Relaxed structures: amorphous Ti0.7Nb0.3O2.15 on 4H-SiC

The learned potential PET-MAD made the insulator by melting and quenching. DFT then relaxed each cell, the stacks only partly.

A periodic stack with two interfaces, and hydrogen caps where the channel is cut (C120H24Nb10O83Si120Ti23), relaxed in r2SCAN:
380
Lattice="9.2284 5.328 0 -9.2284 5.328 0 0 0 45.7751" pbc="T T T"
Si -9.208 5.338 -0.004
Si -6.113 5.313 0.049
Si 3.086 5.298 0.013
Si -1.496 7.974 -0.003
Si 1.565 7.992 0.046
Si -3.056 5.337 0.067
C 0.001 1.793 0.57
C -7.667 4.446 0.629
C -4.588 4.385 0.602
C -1.507 4.448 0.604
C 1.545 4.429 0.616
C 4.648 4.416 0.569
C -6.137 7.093 0.63
C 3.091 7.083 0.614
C 6.167 7.082 0.625
C -1.497 9.749 0.629
C -3.036 7.109 0.659
C 0.032 7.107 0.654
Si -0.003 1.78 2.492
Si -7.688 4.441 2.522
Si -4.61 4.422 2.505
Si -1.53 4.441 2.509
Si 1.536 4.437 2.509
Si 4.622 4.433 2.493
Si -6.151 7.103 2.514
Si -3.068 7.109 2.527
Si 0.004 7.104 2.527
Si 3.081 7.101 2.51
Si 6.152 7.101 2.506
Si -1.531 9.763 2.513
C -1.538 0.888 3.142
C 1.538 0.888 3.142
C -6.152 3.552 3.142
C -3.076 3.552 3.142
C 0 3.552 3.142
C 3.076 3.552 3.142
C 6.152 3.552 3.142
C -4.614 6.216 3.142
C -1.538 6.216 3.142
C 1.538 6.216 3.142
C 4.614 6.216 3.142
C 0 8.88 3.142
Si -1.538 0.888 5.036
Si 1.538 0.888 5.036
Si -6.152 3.552 5.036
Si -3.076 3.552 5.036
Si 0 3.552 5.036
Si 3.076 3.552 5.036
Si 6.152 3.552 5.036
Si -4.614 6.216 5.036
Si -1.538 6.216 5.036
Si 1.538 6.216 5.036
Si 4.614 6.216 5.036
Si 0 8.88 5.036
C -3.076 1.776 5.666
C 0 1.776 5.666
C 3.076 1.776 5.666
C -7.69 4.44 5.666
C -4.614 4.44 5.666
C -1.538 4.44 5.666
C 1.538 4.44 5.666
C 4.614 4.44 5.666
C 7.69 4.44 5.666
C -3.076 7.104 5.666
C 0 7.104 5.666
C 3.076 7.104 5.666
Si -3.076 1.776 7.554
Si 0 1.776 7.554
Si 3.076 1.776 7.554
Si -7.69 4.44 7.554
Si -4.614 4.44 7.554
Si -1.538 4.44 7.554
Si 1.538 4.44 7.554
Si 4.614 4.44 7.554
Si 7.69 4.44 7.554
Si -3.076 7.104 7.554
Si 0 7.104 7.554
Si 3.076 7.104 7.554
C 0 0 8.178
C -4.614 2.664 8.178
C -1.538 2.664 8.178
C 1.538 2.664 8.178
C 4.614 2.664 8.178
C -6.152 5.328 8.178
C -3.076 5.328 8.178
C 0 5.328 8.178
C 3.076 5.328 8.178
C 6.152 5.328 8.178
C -1.538 7.992 8.178
C 1.538 7.992 8.178
Si 0 0 10.071
Si -4.614 2.664 10.071
Si -1.538 2.664 10.071
Si 1.538 2.664 10.071
Si 4.614 2.664 10.071
Si -6.152 5.328 10.071
Si -3.076 5.328 10.071
Si 0 5.328 10.071
Si 3.076 5.328 10.071
Si 6.152 5.328 10.071
Si -1.538 7.992 10.071
Si 1.538 7.992 10.071
C -3.076 1.776 10.702
C 0 1.776 10.702
C 3.076 1.776 10.702
C -7.69 4.44 10.702
C -4.614 4.44 10.702
C -1.538 4.44 10.702
C 1.538 4.44 10.702
C 4.614 4.44 10.702
C 7.69 4.44 10.702
C -3.076 7.104 10.702
C 0 7.104 10.702
C 3.076 7.104 10.702
H -3.076 1.776 11.772
H 0 1.776 11.772
H 3.076 1.776 11.772
H -7.69 4.44 11.772
H -4.614 4.44 11.772
H -1.538 4.44 11.772
H 1.538 4.44 11.772
H 4.614 4.44 11.772
H 7.69 4.44 11.772
H -3.076 7.104 11.772
H 0 7.104 11.772
H 3.076 7.104 11.772
H -3.076 1.776 15.632
H 0 1.776 15.632
H 3.076 1.776 15.632
H -7.69 4.44 15.632
H -4.614 4.44 15.632
H -1.538 4.44 15.632
H 1.538 4.44 15.632
H 4.614 4.44 15.632
H 7.69 4.44 15.632
H -3.076 7.104 15.632
H 0 7.104 15.632
H 3.076 7.104 15.632
C -3.076 1.776 16.702
C 0 1.776 16.702
C 3.076 1.776 16.702
C -7.69 4.44 16.702
C -4.614 4.44 16.702
C -1.538 4.44 16.702
C 1.538 4.44 16.702
C 4.614 4.44 16.702
C 7.69 4.44 16.702
C -3.076 7.104 16.702
C 0 7.104 16.702
C 3.076 7.104 16.702
Si 0 0 17.333
Si -4.614 2.664 17.333
Si -1.538 2.664 17.333
Si 1.538 2.664 17.333
Si 4.614 2.664 17.333
Si -6.152 5.328 17.333
Si -3.076 5.328 17.333
Si 0 5.328 17.333
Si 3.076 5.328 17.333
Si 6.152 5.328 17.333
Si -1.538 7.992 17.333
Si 1.538 7.992 17.333
C 0 0 19.227
C -4.614 2.664 19.227
C -1.538 2.664 19.227
C 1.538 2.664 19.227
C 4.614 2.664 19.227
C -6.152 5.328 19.227
C -3.076 5.328 19.227
C 0 5.328 19.227
C 3.076 5.328 19.227
C 6.152 5.328 19.227
C -1.538 7.992 19.227
C 1.538 7.992 19.227
Si -3.076 1.776 19.85
Si 0 1.776 19.85
Si 3.076 1.776 19.85
Si -7.69 4.44 19.85
Si -4.614 4.44 19.85
Si -1.538 4.44 19.85
Si 1.538 4.44 19.85
Si 4.614 4.44 19.85
Si 7.69 4.44 19.85
Si -3.076 7.104 19.85
Si 0 7.104 19.85
Si 3.076 7.104 19.85
C -3.076 1.776 21.738
C 0 1.776 21.738
C 3.076 1.776 21.738
C -7.69 4.44 21.738
C -4.614 4.44 21.738
C -1.538 4.44 21.738
C 1.538 4.44 21.738
C 4.614 4.44 21.738
C 7.69 4.44 21.738
C -3.076 7.104 21.738
C 0 7.104 21.738
C 3.076 7.104 21.738
Si -1.538 0.888 22.369
Si 1.538 0.888 22.369
Si -6.152 3.552 22.369
Si -3.076 3.552 22.369
Si 0 3.552 22.369
Si 3.076 3.552 22.369
Si 6.152 3.552 22.369
Si -4.614 6.216 22.369
Si -1.538 6.216 22.369
Si 1.538 6.216 22.369
Si 4.614 6.216 22.369
Si 0 8.88 22.369
C -1.538 0.888 24.262
C 1.538 0.888 24.262
C -6.152 3.552 24.262
C -3.076 3.552 24.262
C 0 3.552 24.262
C 3.076 3.552 24.262
C 6.152 3.552 24.262
C -4.614 6.216 24.262
C -1.538 6.216 24.262
C 1.538 6.216 24.262
C 4.614 6.216 24.262
C 0 8.88 24.262
Si -0.002 1.771 24.914
Si -7.696 4.443 24.878
Si -4.617 4.438 24.918
Si -1.535 4.447 24.878
Si 1.536 4.437 24.907
Si 4.606 4.44 24.916
Si 7.69 4.441 24.876
Si -6.154 7.097 24.883
Si -3.082 7.104 24.873
Si -0.013 7.102 24.877
Si 3.082 7.11 24.911
Si 6.14 7.11 24.911
C 7.67 4.447 26.739
C -1.539 4.465 26.749
C -6.173 7.083 26.746
C -3.107 7.112 26.736
C -0.022 1.768 26.844
C -4.629 4.449 26.837
C 1.523 4.434 26.814
C -0.05 7.108 26.753
C 3.065 7.131 26.819
C 6.114 7.124 26.817
C 1.507 9.772 26.752
C 4.581 4.443 26.855
Si 1.478 8.004 27.321
Si 1.552 2.638 27.437
Si -1.571 2.698 27.372
Si -6.198 5.317 27.414
Si -0.01 5.349 27.402
Si 6.15 5.34 27.391
Si -3.075 5.354 27.37
Si 3.035 5.359 27.44
Si -4.652 7.952 27.393
Si -1.6 8.01 27.369
Si -0.033 10.622 27.417
Si -4.632 2.698 27.56
O 1.749 2.499 29.045
O -1.633 2.956 28.982
O 6.313 5.322 29.01
O -2.9 5.452 29.007
O -4.685 7.716 29.024
O 1.288 7.999 28.954
O -1.805 8.104 28.999
O -6.395 5.275 29.053
O 0.052 5.452 29.081
O 2.844 5.526 29.095
O -0.071 10.38 29.076
O -4.632 2.783 29.206
Ti 1.586 6.385 30.046
Ti 7.484 4.558 30.172
Nb -1.529 4.324 30.3
Ti -6.359 6.968 30.277
Ti 1.362 9.589 30.338
Nb -3.166 7.122 30.368
O 2.491 8.165 30.992
Ti -4.856 2.936 31.126
O -0.108 3.539 31.071
O -1.772 6.105 31.146
O -7.429 5.762 31.203
O -4.696 6.465 31.168
O -2.878 8.778 31.19
O -0.207 8.99 31.292
O 7.391 5.911 31.431
O 2.554 3.073 31.544
O -2.956 3.716 31.463
O 1.339 5.666 31.651
O 4.794 6.683 31.789
Nb 1.236 3.866 32.504
O -5.093 3.828 32.897
Nb 6.251 6.081 32.906
Ti -0.649 8.782 33.188
O 0.643 2.154 33.275
Ti -2.594 4.07 33.395
O -0.939 4.419 33.388
O 1.17 9.574 33.362
O 5.335 4.636 33.575
O 8.11 5.093 33.833
O -2.245 7.84 33.822
O -2.643 2.289 33.913
O 2.299 4.386 34.043
Ti -6.424 4.112 34.124
Ti 0.665 0.697 34.213
O 0.078 7.669 34.498
O -3.354 5.328 34.658
Ti 3.908 4.476 34.821
O -6.756 5.755 34.771
O 4.201 6.38 34.973
O 4.537 2.745 35.158
Nb -3.131 7.069 35.229
O 2.297 8.26 35.529
O 0.168 1.327 35.922
Ti 0.427 7.763 36.216
Ti 3.214 6.795 36.371
O -1.531 7.315 36.481
O 3.363 4.794 36.724
O 1.318 6.168 36.743
O 0.32 9.506 37.045
O -3.834 6.894 37.32
Nb 0.845 0.622 37.484
O 3.984 7.96 37.513
O 2.149 2.474 37.64
Ti 1.827 4.471 37.828
O -6.567 5.33 37.773
Ti -5.44 6.945 38.23
Nb -1.984 6.998 38.437
O 0.162 3.937 38.665
O -0.114 7.197 38.746
Ti -5.704 3.812 38.818
O -0.057 1.234 39.023
O -2.238 5.341 39.12
O 2.194 5.501 39.267
O 3.989 3.016 39.424
O -4.91 5.591 39.492
O -2.739 8.181 39.572
O 2.111 8.343 39.608
O -4.255 3.256 39.781
Ti -0.265 2.854 39.998
Ti 1.21 6.847 40.022
Ti -3.467 4.699 40.44
O -1.863 3.362 40.938
Nb 5.02 3.005 41.022
O 1.026 3.149 41.252
O -0.299 6.425 41.305
O -3.493 6.577 41.591
O -6.844 4.87 41.681
O 6.363 3.996 41.834
O 3.674 4.46 41.83
O 5.123 6.696 41.764
O -1.461 1.062 42.029
O 2.041 6.827 41.956
O -5.763 7.302 41.97
O -3.854 4.167 42.225
O 0.008 8.99 42.231
Nb -2.809 2.498 42.514
Ti 2.34 3.256 42.5
Ti 3.627 6.234 42.692
Ti 7.692 4.81 42.834
Nb 0.094 7.12 42.938
Ti -7.607 4.505 43.075
Ti -4.46 6.051 43.135
O 4.619 7.608 44.047
O 1.631 2.711 44.108
O -1.801 2.804 44.118
O -9.158 5.332 44.124
O 6.429 5.318 44.145
O 0.076 5.588 44.123
O -4.562 7.662 44.149
O -1.355 7.946 44.119
O -6.077 5.272 44.156
O 3.02 5.259 44.153
O -3.152 5.455 44.226
O 1.568 8.063 44.151
Si -1.567 2.678 45.748
Si 1.564 2.663 45.743
Si 4.633 7.903 45.69
Si 6.217 5.311 45.765
Si 0.031 5.354 45.771
Si -4.575 7.939 45.766
